Relaxed surfaces of Cu2HgSiTe4 (I-42m)

Miller indices refer to the conventional cell with roughly a = 6.2 Å, c = 11.9 Å. A slab's termination, or an adsorbate's site, needn't be the most stable one. Unless it was free, the lattice is the bulk crystal's, which may come from another functional.

A (001) slab (6 Cu, 3 Hg, 3 Si and 12 Te atoms), relaxed in r2SCAN:
24
Lattice="6.1513 0 0 0 6.1513 0 0 0 32.0266" pbc="T T F"
Cu 0 3.076 8.366
Te 1.87 1.557 8.455
Te 4.281 4.594 8.455
Hg 0 0 9.996
Si 3.076 3.076 10.118
Te 4.511 1.665 11.692
Te 1.64 4.486 11.692
Cu 3.076 0 13.032
Cu 0 3.076 13.069
Te 1.414 1.406 14.413
Te 4.737 4.746 14.413
Si 0 0 16.013
Hg 3.076 3.076 16.013
Te 4.737 1.406 17.613
Te 1.414 4.746 17.613
Cu 3.076 0 18.995
Cu 0 3.076 18.957
Te 1.64 1.665 20.334
Te 4.511 4.486 20.334
Si 3.076 3.076 21.909
Hg 0 0 22.031
Te 4.281 1.557 23.571
Te 1.87 4.594 23.571
Cu 0 3.076 23.66

A (001) slab (6 Cu, 3 Hg, 3 Si and 12 Te atoms), relaxed in r2SCAN with the first 12 atoms held:
24
Lattice="6.1513 0 0 0 6.1513 0 0 0 30.4257" pbc="T T F"
Te 1.408 1.408 11.451
Te 4.743 4.743 11.451
Si 0 0 13.052
Hg 3.076 3.076 13.052
Te 4.743 1.408 14.653
Te 1.408 4.743 14.653
Cu 3.076 0 16.013
Cu 0 3.076 16.013
Te 1.668 1.668 17.373
Te 4.484 4.484 17.373
Hg 0 0 18.974
Si 3.076 3.076 18.974
Si 3.076 3.076 6.897
Hg 0 0 7.559
Te 4.319 1.832 8.743
Te 1.832 4.319 8.743
Cu 3.076 0 10.119
Cu 0 3.076 10.119
Te 4.459 1.692 20.575
Te 1.692 4.459 20.575
Cu 3.076 0 21.995
Cu 0 3.076 21.995
Te 0.995 0.995 23.168
Te 5.157 5.157 23.168

A (001) slab (6 Cu, 3 Hg, 3 Si and 12 Te atoms), relaxed in r2SCAN with the first 12 atoms held:
24
Lattice="6.1513 0 0 0 6.1513 0 0 0 30.4257" pbc="T T F"
Te 1.408 1.408 11.451
Te 4.743 4.743 11.451
Si 0 0 13.052
Hg 3.076 3.076 13.052
Te 4.743 1.408 14.653
Te 1.408 4.743 14.653
Cu 3.076 0 16.013
Cu 0 3.076 16.013
Te 1.668 1.668 17.373
Te 4.484 4.484 17.373
Hg 0 0 18.974
Si 3.076 3.076 18.974
Si 3.076 3.076 6.948
Hg 0 0 7.4
Te 4.344 1.807 8.751
Te 1.807 4.344 8.751
Cu 3.076 0 10.121
Cu 0 3.076 10.121
Te 4.457 1.695 20.578
Te 1.695 4.457 20.578
Cu 3.076 0 21.995
Cu 0 3.076 21.995
Te 0.996 0.996 23.158
Te 5.156 5.156 23.158

A (101) slab (12 Cu, 6 Hg, 6 Si and 24 Te atoms), relaxed in r2SCAN with the first 22 atoms held:
48
Lattice="7.3479 0 0 -2.1984 11.173 0 0 0 30.637" pbc="T T F"
Te 1.29 4.342 11.847
Te 3.865 9.929 11.847
Hg 4.773 1.187 12.589
Hg 0 6.773 12.589
Te 2.087 0.589 13.331
Te 4.662 6.175 13.331
Cu 1.099 2.88 13.954
Cu 3.674 8.466 13.954
Te 6.063 2.428 14.807
Te 1.29 8.015 14.807
Si 4.773 4.573 15.318
Si 0 10.16 15.318
Te 2.304 4.161 15.83
Te 4.879 9.747 15.83
Cu 5.872 0.68 16.683
Cu 1.099 6.267 16.683
Te 6.063 5.529 17.306
Te 1.29 11.115 17.306
Hg 2.198 2.373 18.048
Hg 4.773 7.96 18.048
Te 6.86 1.775 18.79
Te 2.087 7.362 18.79
Te 2.273 10.221 7.75
Te 0.001 4.943 7.79
Hg 6.818 0.172 8.202
Cu 4.001 1.208 8.946
Te 3.682 6.698 9.124
Cu -1.164 6.771 9.077
Te 1.461 1.407 9.414
Si 0.031 3.572 9.781
Si 2.567 8.786 9.927
Te 4.938 2.999 10.404
Te 0.048 8.56 10.375
Cu 3.646 5.152 11.16
Cu -1.11 10.706 11.2
Cu 6.005 4.108 19.47
Cu 1.128 9.669 19.458
Te 3.542 3.646 20.185
Te -1.292 9.204 20.265
Si 2.097 5.684 20.722
Si 7.044 0.254 20.836
Te 2.27 11.171 21.255
Te -0.202 5.133 21.518
Cu 5.58 7.102 21.55
Cu 2.679 1.834 21.652
Hg 2.659 8.847 22.45
Te 3.484 6.367 22.807
Te 0.673 1.129 22.902

A (102) slab (10 Cu, 5 Hg, 5 Si and 20 Te atoms), relaxed in r2SCAN:
40
Lattice="6.1513 0 0 0 17.0775 0 0 0 23.1461" pbc="T T F"
Te 1.748 2.408 6.913
Te 1.368 6.525 7.087
Te 1.447 10.619 7.278
Te 1.665 14.744 7.269
Hg 0.421 0.206 7.736
Cu 0.465 4.311 7.865
Si 0.316 8.569 7.968
Cu 0.318 12.75 7.986
Cu 2.808 2.061 9.21
Te 4.358 12.677 9.305
Te 4.666 3.923 9.413
Cu 2.884 10.578 9.445
Si 2.996 14.842 9.393
Hg 2.949 6.127 9.49
Te 4.329 17.019 9.487
Te 4.581 8.6 9.56
Te 1.313 2.001 11.351
Cu 6.005 16.958 11.425
Te 1.548 14.993 11.517
Si 6.024 4.107 11.573
Te 1.548 10.3 11.63
Hg 6.086 12.646 11.573
Cu 6.005 8.334 11.721
Te 1.313 6.214 11.795
Te 4.581 16.692 13.586
Hg 2.949 2.088 13.656
Te 4.666 4.292 13.734
Te 4.329 8.274 13.659
Cu 2.884 14.715 13.702
Si 2.996 10.451 13.753
Te 4.358 12.615 13.841
Cu 2.808 6.154 13.936
Cu 0.318 12.543 15.16
Si 0.316 16.724 15.178
Cu 0.465 3.904 15.281
Hg 0.421 8.009 15.41
Te 1.665 10.548 15.877
Te 1.447 14.673 15.868
Te 1.368 1.69 16.059
Te 1.748 5.806 16.234

A (103) slab (8 Cu, 4 Hg, 4 Si and 16 Te atoms), relaxed in r2SCAN with the first 12 atoms held:
32
Lattice="6.1513 0 0 -3.0756 10.964 0 0 0 27.3066" pbc="T T F"
Hg 3.076 0.611 11.283
Te 4.743 2.879 11.73
Cu 3.076 4.798 12.114
Te -1.668 6.936 12.358
Si 3.076 8.986 12.945
Te 1.408 0.072 13.531
Cu 0 2.21 13.775
Te 1.668 4.13 14.159
Hg 0 6.398 14.606
Te 1.668 8.666 15.052
Cu 0 10.586 15.437
Te 4.484 1.76 15.68
Te 4.979 3.585 7.432
Te -1.145 8.057 8.005
Cu 3.184 2.137 8.125
Hg 3.504 5.87 8.531
Te 1.275 0.99 9.057
Cu -2.597 9.514 9.341
Si 0.028 3.168 9.621
Te 1.372 5.265 10.234
Cu -0.185 7.4 10.284
Te 1.604 9.239 10.868
Si 3.064 3.794 16.273
Te 4.451 5.878 16.835
Cu 3.007 7.977 17.156
Te -1.475 9.938 17.45
Hg -0.002 1.447 18.007
Cu 0.421 5.575 18.104
Te 1.818 3.517 18.456
Si 0.47 9.69 18.961
Te 1.537 7.51 19.237
Te 4.486 0.591 20.153
